Relaxed point defects in Mg2NbN3 (C2/c)

Each is one defect in a periodic cell, named by the atoms that it adds and removes. Nearby atoms may have rearranged, and its site needn't be the most stable one. Unless it was free, the lattice is the bulk crystal's, which may come from another functional.

Nb in place of one N atom (Mg24N35Nb13, charge +1, atomic moments summing to 0.8 μB), loosely relaxed in r2SCAN:
72
Lattice="9.4855 0 0.0043 4.7427 -9.2287 0.0021 -4.1576 0 -10.0842" pbc="T T T"
Mg 2.073 -2.353 -9.795
Mg 1.94 -8.837 -9.715
Mg 6.671 -5.638 -9.678
N 6.612 -3.516 -9.727
N 1.9 -0.366 -9.73
Nb 1.033 -4.62 -9.206
N 9.491 -8.731 -8.856
N 4.705 -5.591 -8.76
Nb 4.636 -3.645 -8.836
N -0.026 -2.555 -8.846
Nb -0.123 -0.585 -8.813
Nb 9.193 -6.83 -8.739
N 2.621 -3.516 -7.959
N -2.033 -0.529 -7.954
Mg 7.344 -8.842 -7.938
N 7.386 -6.683 -7.907
Mg 7.359 -2.652 -7.948
Mg 2.861 -5.71 -7.737
N 0.627 -5.7 -7.262
N 5.296 -8.868 -7.199
N 5.303 -2.689 -7.199
Mg 5.369 -0.552 -7.188
Mg 5.388 -6.739 -7.137
Mg 0.555 -3.442 -6.965
Nb 3.311 -8.757 -6.273
Nb 8.039 -5.603 -6.26
N 8.084 -3.669 -6.251
Nb 3.35 -2.554 -6.323
N 3.344 -0.635 -6.32
N 3.385 -6.835 -6.211
N 10.84 -8.824 -5.439
Mg 1.314 -6.668 -5.425
N 6.121 -5.726 -5.45
Mg 6.039 -3.576 -5.412
N 1.371 -2.611 -5.353
Mg 1.311 -0.529 -5.431
Mg 8.768 -8.746 -4.686
N 8.736 -6.582 -4.694
N 3.981 -3.546 -4.667
N -0.785 -0.481 -4.673
Mg 4.018 -5.674 -4.639
Mg 8.741 -2.587 -4.575
N 6.762 -8.655 -3.83
Nb 6.716 -6.749 -3.796
N 1.994 -5.565 -3.787
Nb 2.024 -3.629 -3.78
Nb 6.691 -0.562 -3.752
N 6.731 -2.492 -3.749
Mg 4.695 -8.755 -2.96
N 4.743 -6.665 -2.992
Mg 9.484 -5.671 -2.919
N 9.501 -3.548 -2.879
Mg 4.716 -2.579 -2.908
N 4.761 -0.428 -2.907
N 12.105 -8.774 -2.165
N 2.629 -2.591 -2.181
Mg 2.677 -0.475 -2.154
Mg 2.723 -6.633 -2.138
N 7.414 -5.774 -2.139
Mg 7.446 -3.581 -2.116
Nb 5.487 -5.62 -1.4
Nb 10.133 -8.644 -1.258
Nb 10.105 -2.518 -1.283
N 0.664 -0.585 -1.326
N 10.178 -6.722 -1.24
N 5.426 -3.641 -1.223
Mg 3.253 -3.503 -0.502
Mg 8.167 -0.443 -0.452
N 8.16 -8.748 -0.359
Mg 8.197 -6.608 -0.37
N 8.191 -2.582 -0.393
N 3.498 -5.673 -0.321

Nb in place of one N atom (Mg24N35Nb13, charge +5, atomic moments summing to 0.9 μB), loosely relaxed in r2SCAN:
72
Lattice="9.4855 0 0.0043 4.7427 -9.2287 0.0021 -4.1576 0 -10.0842" pbc="T T T"
Mg 2.205 -2.262 -9.933
N 6.603 -3.56 -9.756
Mg 1.967 -8.863 -9.707
Mg 6.668 -5.696 -9.664
N 1.886 -0.364 -9.698
Nb 1.008 -4.34 -9.086
Nb 4.743 -3.668 -8.893
N -0.103 -2.676 -8.852
N 9.508 -8.715 -8.827
N 4.69 -5.616 -8.788
Nb -0.127 -0.563 -8.82
Nb 9.228 -6.848 -8.72
N 2.598 -3.618 -8.114
N -2.015 -0.576 -7.96
Mg 7.337 -8.86 -7.914
N 7.423 -6.705 -7.914
Mg 7.329 -2.667 -7.948
Mg 2.874 -5.802 -7.811
N 0.612 -5.606 -7.357
N 5.287 -8.877 -7.218
Mg 5.361 -6.768 -7.152
N 5.25 -2.723 -7.241
Mg 5.368 -0.585 -7.178
Mg 0.406 -3.416 -6.831
Nb 3.283 -8.768 -6.263
Nb 3.318 -2.568 -6.315
N 3.358 -0.672 -6.301
N 3.374 -6.84 -6.223
Nb 7.95 -5.592 -6.245
N 8.002 -3.663 -6.215
N 10.836 -8.827 -5.442
Mg 1.328 -6.662 -5.428
N 6.112 -5.747 -5.436
Mg 6.011 -3.545 -5.39
N 1.402 -2.603 -5.395
Mg 1.298 -0.519 -5.426
Mg 8.781 -8.759 -4.685
N 8.713 -6.555 -4.703
Mg 4.015 -5.664 -4.654
N 3.973 -3.495 -4.69
N -0.793 -0.471 -4.666
Mg 8.686 -2.56 -4.542
N 6.758 -8.641 -3.829
Nb 6.761 -6.759 -3.797
N 2.017 -5.552 -3.794
Nb 2 -3.631 -3.783
N 6.704 -2.488 -3.708
Nb 6.69 -0.557 -3.746
Mg 4.7 -8.749 -2.96
N 4.773 -6.617 -2.929
Mg 9.508 -5.659 -2.92
N 9.518 -3.529 -2.911
Mg 4.71 -2.56 -2.89
N 4.766 -0.406 -2.879
N 12.113 -8.767 -2.152
Mg 2.697 -6.645 -2.155
N 2.638 -2.596 -2.197
N 7.361 -5.767 -2.097
Mg 7.475 -3.597 -2.129
Mg 2.699 -0.461 -2.146
Nb 5.469 -5.659 -1.379
Nb 10.181 -8.641 -1.262
N 10.204 -6.713 -1.255
Nb 10.123 -2.486 -1.32
N 0.688 -0.568 -1.332
N 5.456 -3.665 -1.097
Mg 3.175 -3.55 -0.553
Mg 8.225 -0.403 -0.456
Mg 8.247 -6.643 -0.4
N 8.249 -2.584 -0.415
N 8.177 -8.743 -0.317
N 3.59 -5.682 -0.25

Nb in place of one N atom (Mg24N35Nb13, charge +7, atomic moments summing to 0.6 μB), loosely relaxed in r2SCAN:
72
Lattice="9.4855 0 0.0043 4.7427 -9.2287 0.0021 -4.1576 0 -10.0842" pbc="T T T"
Mg 2.253 -2.218 -10.017
Mg 1.98 -8.957 -9.682
Mg 6.611 -5.703 -9.656
N 6.6 -3.58 -9.748
N 1.873 -0.364 -9.685
Nb 0.989 -4.222 -9.098
Nb 4.747 -3.642 -8.914
N 9.549 -8.693 -8.828
N 4.618 -5.597 -8.799
N -0.118 -2.721 -8.8
Nb -0.116 -0.534 -8.796
Nb 9.191 -6.84 -8.714
N 2.557 -3.542 -8.141
Mg 7.333 -8.866 -7.907
N 7.408 -6.71 -7.935
Mg 7.312 -2.678 -7.922
N -1.996 -0.61 -7.94
Mg 2.873 -5.679 -7.708
N 0.669 -5.592 -7.465
N 5.284 -8.855 -7.22
Mg 5.318 -6.771 -7.171
N 5.234 -2.717 -7.246
Mg 5.37 -0.581 -7.172
Mg 0.404 -3.474 -6.75
Nb 3.316 -2.536 -6.317
N 3.359 -0.651 -6.295
Nb 3.267 -8.773 -6.249
N 3.361 -6.843 -6.218
Nb 7.891 -5.585 -6.245
N 7.993 -3.67 -6.199
N 10.836 -8.839 -5.428
Mg 1.333 -6.69 -5.42
N 6.098 -5.749 -5.449
Mg 5.998 -3.525 -5.376
N 1.411 -2.589 -5.387
Mg 1.29 -0.514 -5.425
Mg 8.798 -8.782 -4.678
N 8.706 -6.554 -4.734
Mg 4.008 -5.651 -4.68
N 3.97 -3.486 -4.693
N -0.799 -0.475 -4.661
Mg 8.682 -2.558 -4.525
N 6.763 -8.644 -3.826
Nb 6.812 -6.779 -3.828
N 2.008 -5.548 -3.816
Nb 2.02 -3.628 -3.794
N 6.699 -2.501 -3.674
Nb 6.699 -0.57 -3.734
Mg 4.706 -8.764 -2.97
N 4.762 -6.601 -2.974
Mg 9.529 -5.65 -2.93
N 9.528 -3.527 -2.907
Mg 4.698 -2.552 -2.902
N 4.771 -0.406 -2.855
Mg 2.665 -6.66 -2.198
N 2.651 -2.602 -2.185
N 12.115 -8.763 -2.145
N 7.351 -5.812 -2.09
Mg 7.509 -3.626 -2.131
Mg 2.712 -0.455 -2.13
Nb 5.457 -5.737 -1.446
Nb 10.198 -8.638 -1.257
N 10.213 -6.704 -1.26
Nb 10.142 -2.48 -1.335
N 0.7 -0.559 -1.342
N 5.47 -3.754 -1.04
Mg 3.132 -3.611 -0.569
Mg 8.26 -0.378 -0.46
Mg 8.28 -6.651 -0.408
N 8.271 -2.572 -0.43
N 8.168 -8.722 -0.281
N 3.675 -5.696 -0.245

Nb in place of one Mg atom (Mg23N36Nb13, charge +3), loosely relaxed in r2SCAN:
72
Lattice="9.4855 0 0.0043 4.7427 -9.2287 0.0021 -4.1576 0 -10.0842" pbc="T T T"
Nb 1.954 -8.734 -9.691
N 1.917 -6.722 -9.703
Mg 6.665 -5.662 -9.688
N 6.626 -3.547 -9.739
Mg 1.95 -2.6 -9.703
N 1.887 -0.442 -9.713
N 9.482 -8.656 -8.848
Nb -0.177 -6.658 -8.784
N 4.659 -5.565 -8.814
Nb 4.631 -3.629 -8.811
N -0.089 -2.477 -8.811
Nb -0.001 -0.57 -8.838
Mg 7.377 -2.624 -7.965
N -2.1 -0.421 -8.037
Mg 7.37 -8.765 -7.93
N 7.439 -6.643 -7.941
Mg 2.65 -5.667 -7.933
N 2.692 -3.529 -7.946
N 5.275 -8.827 -7.187
Mg 5.35 -6.664 -7.174
N 0.561 -5.71 -7.226
Mg 0.608 -3.576 -7.167
N 5.302 -2.648 -7.204
Mg 5.313 -0.536 -7.14
Nb 3.325 -8.666 -6.285
N 3.338 -6.769 -6.278
Nb 8.04 -5.591 -6.272
N 8.076 -3.675 -6.292
Nb 3.311 -2.533 -6.294
N 3.326 -0.602 -6.306
N 10.856 -8.809 -5.459
Mg 1.303 -6.635 -5.43
N 6.114 -5.718 -5.427
Mg 6.043 -3.559 -5.432
N 1.361 -2.638 -5.411
Mg 1.308 -0.497 -5.421
Mg 8.767 -8.726 -4.67
N 8.71 -6.571 -4.662
Mg 4.025 -5.64 -4.652
N 3.968 -3.503 -4.661
N -0.777 -0.405 -4.658
Mg 8.774 -2.586 -4.645
N 6.729 -8.622 -3.773
Nb 6.758 -6.705 -3.782
N 2.002 -5.542 -3.784
Nb 2.018 -3.618 -3.787
N 6.75 -2.466 -3.783
Nb 6.753 -0.556 -3.807
Mg 4.712 -8.686 -2.92
N 4.778 -6.542 -2.889
Mg 9.474 -5.648 -2.911
N 9.521 -3.521 -2.862
Mg 4.722 -2.564 -2.914
N 4.783 -0.404 -2.904
Mg 2.734 -0.487 -2.18
N 12.131 -8.778 -2.133
Mg 2.697 -6.61 -2.132
N 7.364 -5.716 -2.115
Mg 7.438 -3.56 -2.128
N 2.618 -2.589 -2.137
Nb 10.223 -8.66 -1.306
N 10.154 -6.749 -1.262
Nb 5.423 -5.586 -1.285
N 5.399 -3.673 -1.272
Nb 10.167 -2.578 -1.246
N 0.692 -0.522 -1.191
N 8.121 -8.782 -0.363
Mg 8.189 -6.621 -0.401
Mg 3.393 -3.562 -0.399
N 8.197 -2.608 -0.382
Mg 8.086 -0.517 -0.392
N 3.462 -5.695 -0.347

Nb in place of one Mg atom (Mg23N36Nb13, charge +2, atomic moments summing to 0.8 μB), loosely relaxed in r2SCAN:
72
Lattice="9.4855 0 0.0043 4.7427 -9.2287 0.0021 -4.1576 0 -10.0842" pbc="T T T"
Nb 1.961 -8.743 -9.699
N 1.925 -6.706 -9.708
Mg 6.675 -5.667 -9.687
N 6.63 -3.545 -9.739
Mg 1.944 -2.586 -9.7
N 1.901 -0.44 -9.697
N 9.465 -8.657 -8.839
Nb -0.15 -6.665 -8.799
N 4.663 -5.561 -8.813
Nb 4.628 -3.627 -8.812
N -0.094 -2.48 -8.824
Nb -0.041 -0.566 -8.847
Mg 7.375 -2.62 -7.965
N -2.113 -0.419 -8.009
Mg 7.365 -8.757 -7.93
N 7.446 -6.628 -7.937
Mg 2.648 -5.665 -7.934
N 2.689 -3.526 -7.948
N 5.293 -8.805 -7.19
Mg 5.356 -6.662 -7.172
N 0.563 -5.71 -7.215
Mg 0.607 -3.574 -7.174
N 5.301 -2.642 -7.202
Mg 5.317 -0.522 -7.132
Nb 3.339 -8.677 -6.3
N 3.333 -6.769 -6.287
Nb 8.054 -5.594 -6.275
N 8.075 -3.672 -6.298
Nb 3.312 -2.53 -6.291
N 3.327 -0.601 -6.299
N 10.846 -8.807 -5.431
Mg 1.306 -6.648 -5.43
N 6.109 -5.715 -5.428
Mg 6.047 -3.562 -5.432
N 1.358 -2.639 -5.417
Mg 1.305 -0.491 -5.426
Mg 8.769 -8.729 -4.654
N 8.717 -6.578 -4.658
Mg 4.026 -5.647 -4.656
N 3.97 -3.505 -4.662
N -0.772 -0.426 -4.662
Mg 8.769 -2.587 -4.644
N 6.731 -8.62 -3.773
Nb 6.756 -6.695 -3.782
N 2.005 -5.544 -3.786
Nb 2.016 -3.621 -3.792
N 6.75 -2.475 -3.784
Nb 6.752 -0.55 -3.794
Mg 4.707 -8.692 -2.926
N 4.774 -6.551 -2.893
Mg 9.475 -5.655 -2.908
N 9.525 -3.522 -2.864
Mg 4.73 -2.568 -2.915
N 4.781 -0.427 -2.891
Mg 2.732 -0.487 -2.184
N 12.127 -8.775 -2.133
Mg 2.691 -6.623 -2.13
N 7.377 -5.709 -2.124
Mg 7.438 -3.561 -2.13
N 2.62 -2.597 -2.141
Nb 10.19 -8.674 -1.273
N 10.16 -6.744 -1.257
Nb 5.421 -5.592 -1.278
N 5.403 -3.675 -1.267
Nb 10.164 -2.574 -1.246
N 0.69 -0.529 -1.199
N 8.132 -8.749 -0.396
Mg 8.187 -6.61 -0.412
N 3.454 -5.704 -0.359
Mg 3.393 -3.568 -0.404
N 8.194 -2.609 -0.382
Mg 8.079 -0.509 -0.388
